Relaxed crystal structures

HfTi2S6 (P-31m), relaxed in r2SCAN+D4:
{"group": "P-31m", "cell": {"a": 6.051, "c": 5.849}, "sites": [["Hf", "1a", 0, 0, 0], ["Ti", "2c", "1/3", "2/3", 0], ["S", "6k", 0.3446, 0, 0.2414]]}

HfOS (P3m1), relaxed in r2SCAN+D4:
{"group": "P3m1", "cell": {"a": 3.423, "c": 5.07}, "sites": [["Hf", "1a", 0, 0, 0], ["S", "1b", "1/3", "2/3", 0.3148], ["O", "1c", "2/3", "1/3", 0.8547]]}

Rh2HfS6 (P-31m), relaxed in r2SCAN+D4:
{"group": "P-31m", "cell": {"a": 5.989, "c": 5.41}, "sites": [["Hf", "1a", 0, 0, 0], ["Rh", "2c", "1/3", "2/3", 0], ["S", "6k", 0.3532, 0, 0.2541]]}

Hf2SiS6 (P-31m), relaxed in r2SCAN+D4:
{"group": "P-31m", "cell": {"a": 6.155, "c": 5.99}, "sites": [["Si", "1a", 0, 0, 0], ["Hf", "2c", "1/3", "2/3", 0], ["S", "6k", 0.3076, 0, 0.2292]]}

Hf2TiS6 (P-31m), relaxed in r2SCAN+D4:
{"group": "P-31m", "cell": {"a": 6.18, "c": 5.908}, "sites": [["Ti", "1a", 0, 0, 0], ["Hf", "2c", "1/3", "2/3", 0], ["S", "6k", 0.3226, 0, 0.2408]]}
